Relaxed point defects in CsSrCl3 (Pnma)

Each is one defect in a periodic cell, named by the atoms that it adds and removes. Nearby atoms may have rearranged, and its site needn't be the most stable one. Unless it was free, the lattice is the bulk crystal's, which may come from another functional.

One Sr vacancy (Cl36Cs12Sr11, charge +4), loosely relaxed in r2SCAN+rVV10:
59
Lattice="7.9633 0 -7.7741 0 -11.1971 0 -7.9633 0 -15.5482" pbc="T T T"
Sr -0.417 -4.196 -22.805
Sr -3.627 -5.259 -19.732
Sr -3.698 -0.402 -19.692
Cl -3.906 -8.695 -19.454
Cs 0.15 -8.019 -19.388
Cs 0.306 -3.114 -18.7
Cl 1.445 -11.113 -18.448
Cl -4.957 -2.846 -18.441
Cl -1.964 -5.531 -17.469
Cl 2.146 -5.721 -17.415
Cl -5.998 -4.918 -17.362
Cl -2.081 -0.531 -17.426
Cl -6.847 -6.648 -16.502
Cl 0.109 -8.511 -15.908
Cs -3.392 -8.465 -15.766
Sr 0.169 -0.093 -15.681
Sr 0.145 -5.742 -15.453
Cs 3.985 -3.248 -15.517
Cs 4.024 -8.065 -15.446
Cl 0.304 -2.899 -15.251
Cs -3.387 -2.949 -15.18
Cl -6.643 -1.404 -15.116
Cl 2.804 -11.174 -14.634
Cl -1.833 -11.171 -13.664
Cl -1.909 -5.764 -13.595
Cl 2.115 -5.884 -13.465
Cl -6.115 -4.823 -13.511
Cl -6.633 -0.66 -13.121
Cl -4.446 -8.424 -12.424
Sr 3.741 -11.172 -11.998
Cl 3.89 -2.794 -11.966
Sr -3.996 -5.642 -11.763
Cs -0.01 -3.185 -11.664
Sr -3.791 -11.102 -11.64
Sr 4.132 -5.629 -11.484
Cs 0.129 -8.258 -11.44
Cl -3.693 -2.755 -11.404
Cl 4.03 -8.474 -11.189
Cl 6.384 -0.119 -10.4
Cl 1.584 -0.241 -10.167
Cl -2.016 -5.943 -9.748
Cl 1.954 -5.557 -9.722
Cl 6.045 -4.598 -9.568
Cl -2.186 -10.389 -9.501
Cs 3.288 -2.768 -8.298
Cl 6.046 -0.368 -8.345
Cl -0.416 -2.816 -7.893
Sr -0.036 -5.643 -7.777
Sr -0.064 -0.004 -7.839
Cs 3.832 -8.341 -7.694
Cl 0.414 -8.434 -7.65
Cl 6.158 -6.352 -6.076
Cl 2.233 -0.29 -6.082
Cl 2.047 -5.415 -5.791
Cl -1.824 -5.912 -5.642
Cl 5.616 -2.753 -5.482
Cl -1.476 -11.01 -5.222
Cs -0.224 -2.979 -4.357
Cs 0.42 -8.281 -4.161
